Relaxed structures from a DFT study of B on Si's site next to Ge on Si's site in Si (Fd-3m)

They can include metastable forms, forms that only their symmetry keeps from distorting, and reference structures, such as a clean host or a free molecule. Many lattices were held, and may come from another functional. Learned potentials proposed many of the starting structures, and made any amorphous part.

A supercell with the defect (1 B, 1 Ge and 214 Si atoms, charge -1), relaxed in r2SCAN:
216
Lattice="16.3327 0 0 0 0 16.3327 0 -16.3327 0" pbc="T T T"
Si 6.091 -15.661 0.648
Si 3.394 -12.964 0.648
Si 11.571 -15.653 0.678
Si 0.679 -15.646 0.67
Si 8.843 -12.934 0.677
Si 14.292 -12.931 0.68
Si 0.681 -10.212 0.678
Si 6.121 -10.212 0.677
Si 11.569 -10.208 0.679
Si 3.402 -7.484 0.678
Si 8.846 -7.486 0.679
Si 14.295 -7.483 0.677
Si 6.124 -4.763 0.68
Si 11.572 -4.76 0.677
Si 0.689 -4.74 0.656
Si 3.409 -2.043 0.67
Si 8.843 -2.041 0.677
Si 14.315 -2.034 0.656
Si 4.76 -14.295 2.032
Si 10.207 -14.293 2.039
Si 15.656 -14.291 2.04
Si 2.045 -11.587 2.023
Si 7.484 -11.571 2.04
Si 12.931 -11.569 2.041
Si 4.762 -8.848 2.039
Si 10.208 -8.847 2.04
Si 15.655 -8.847 2.039
Si 2.04 -6.112 2.029
Si 7.485 -6.124 2.041
Si 12.932 -6.123 2.04
Si 4.764 -3.398 2.04
Si 10.208 -3.4 2.039
Si 15.656 -3.399 2.033
Si 2.041 -0.681 2.028
Si 7.468 -0.678 2.023
Si 12.943 -0.682 2.029
Si 3.399 -15.655 3.398
Si 8.839 -15.655 3.395
Si 14.294 -15.653 3.4
Si 0.681 -12.931 3.402
Si 6.12 -12.935 3.399
Si 11.569 -12.932 3.403
Si 3.4 -10.216 3.395
Si 8.846 -10.209 3.402
Si 14.293 -10.208 3.403
Si 0.683 -7.482 3.398
Si 6.122 -7.486 3.403
Si 11.57 -7.485 3.402
Si 3.402 -4.761 3.4
Si 8.847 -4.762 3.403
Si 14.295 -4.76 3.4
Si 0.683 -2.039 3.398
Si 6.124 -2.041 3.402
Si 11.573 -2.039 3.398
Si 2.042 -14.294 4.764
Si 7.483 -14.294 4.763
Si 12.932 -14.293 4.764
Si 4.761 -11.572 4.763
Si 10.208 -11.57 4.764
Si 15.655 -11.57 4.765
Si 2.042 -8.848 4.765
Si 7.485 -8.847 4.764
Si 12.931 -8.847 4.763
Si 4.762 -6.122 4.764
Si 10.208 -6.124 4.763
Si 15.655 -6.123 4.763
Si 2.042 -3.4 4.764
Si 7.485 -3.4 4.765
Si 12.932 -3.4 4.763
Si 4.761 -0.68 4.764
Si 10.207 -0.68 4.765
Si 15.655 -0.68 4.764
Si 0.683 -15.655 6.13
Si 6.121 -15.653 6.128
Si 11.576 -15.655 6.133
Si 3.402 -12.934 6.128
Si 8.846 -12.933 6.125
Si 14.294 -12.934 6.129
Si 0.683 -10.216 6.132
Si 6.122 -10.209 6.125
Si 11.57 -10.209 6.126
Si 3.4 -7.479 6.133
Si 8.846 -7.485 6.126
Si 14.293 -7.486 6.125
Si 0.681 -4.761 6.128
Si 6.121 -4.76 6.129
Si 11.569 -4.762 6.125
Si 3.4 -2.039 6.13
Si 8.839 -2.039 6.132
Si 14.294 -2.041 6.128
Si 4.76 -14.295 7.491
Si 10.209 -14.294 7.488
Si 15.656 -14.294 7.494
Si 2.039 -11.585 7.502
Si 7.485 -11.57 7.487
Si 12.932 -11.571 7.487
Si 4.761 -8.846 7.488
Si 10.208 -8.847 7.487
Si 15.655 -8.849 7.487
Si 2.045 -6.106 7.504
Si 7.484 -6.123 7.487
Si 12.931 -6.124 7.486
Si 4.761 -3.399 7.494
Si 10.206 -3.4 7.487
Si 15.656 -3.399 7.491
Si 2.042 -0.68 7.499
Si 7.47 -0.683 7.502
Si 12.948 -0.677 7.504
Si 6.123 -12.932 8.848
Si 8.846 -10.209 8.849
Si 0.681 -7.486 8.848
Si 11.569 -7.486 8.849
Si 14.292 -4.763 8.847
Si 11.569 -2.041 8.848
Si 3.403 -15.651 8.863
Si 8.843 -15.653 8.85
Si 14.324 -15.661 8.88
Si 0.688 -12.959 8.876
Si 11.573 -12.935 8.851
Si 3.402 -10.211 8.85
Si 14.294 -10.212 8.851
Si 6.12 -7.482 8.851
Si 8.843 -4.76 8.851
Si 3.394 -4.731 8.88
Si 0.68 -2.042 8.864
Si 6.096 -2.034 8.876
Si 7.481 -14.295 10.211
Si 12.94 -14.295 10.212
Si 4.76 -11.574 10.211
Si 10.209 -11.572 10.21
Si 15.656 -11.578 10.211
Si 2.042 -8.847 10.21
Si 7.483 -8.846 10.21
Si 12.932 -8.848 10.21
Si 4.76 -6.115 10.211
Si 10.207 -6.122 10.21
Si 15.656 -6.123 10.207
Si 7.477 -3.399 10.211
Si 12.932 -3.398 10.207
Si 10.208 -0.68 10.211
Si 2.027 -14.339 10.256
Si 2.057 -3.345 10.263
Si 4.716 -0.695 10.256
Si 15.71 -0.666 10.263
Si 6.108 -15.651 11.568
Si 11.574 -15.655 11.572
Si 14.324 -12.964 11.578
Si 3.404 -12.946 11.568
Si 8.844 -12.934 11.57
Si 0.683 -10.214 11.572
Si 6.121 -10.211 11.57
Si 11.576 -10.216 11.572
Si 3.399 -7.481 11.572
Si 8.839 -7.479 11.572
Si 14.294 -7.484 11.569
Si 0.679 -4.753 11.562
Si 11.571 -4.761 11.569
Si 6.091 -4.731 11.578
Si 8.841 -2.039 11.572
Si 14.302 -2.043 11.562
Si 0.842 -15.8 11.717
Si 3.254 -1.88 11.717
Si 4.716 -14.339 12.944
Si 10.208 -14.294 12.93
Si 15.71 -14.347 12.915
Si 2.042 -11.582 12.93
Si 7.47 -11.585 12.932
Si 12.948 -11.587 12.927
Si 4.761 -8.847 12.93
Si 10.207 -8.848 12.929
Si 15.655 -8.847 12.929
Si 2.041 -6.112 12.93
Si 7.468 -6.106 12.927
Si 12.943 -6.112 12.931
Si 10.208 -3.4 12.929
Si 15.684 -3.371 12.925
Si 4.708 -3.345 12.915
Si 7.473 -0.68 12.929
Si 12.943 -0.681 12.93
B 2.075 -0.647 12.896
Si 3.254 -15.8 14.13
Ge 0.834 -1.888 14.137
Si 8.841 -15.655 14.289
Si 14.302 -15.646 14.292
Si 6.096 -12.959 14.284
Si 0.68 -12.947 14.292
Si 11.569 -12.931 14.29
Si 3.4 -10.214 14.289
Si 8.839 -10.216 14.288
Si 14.294 -10.212 14.29
Si 0.683 -7.482 14.289
Si 6.124 -7.486 14.29
Si 11.573 -7.482 14.288
Si 3.409 -4.753 14.292
Si 8.843 -4.761 14.29
Si 14.315 -4.74 14.283
Si 6.108 -2.042 14.292
Si 11.573 -2.039 14.289
Si 2.057 -14.347 15.595
Si 7.477 -14.294 15.649
Si 12.932 -14.291 15.648
Si 4.761 -11.578 15.649
Si 10.206 -11.57 15.65
Si 15.656 -11.574 15.648
Si 2.042 -8.847 15.649
Si 7.485 -8.849 15.65
Si 12.932 -8.847 15.649
Si 4.764 -6.123 15.648
Si 10.208 -6.123 15.649
Si 15.656 -6.117 15.648
Si 2.047 -3.371 15.62
Si 7.48 -3.398 15.648
Si 12.938 -3.399 15.648
Si 4.708 -0.666 15.595
Si 10.208 -0.68 15.649
Si 15.684 -0.675 15.62
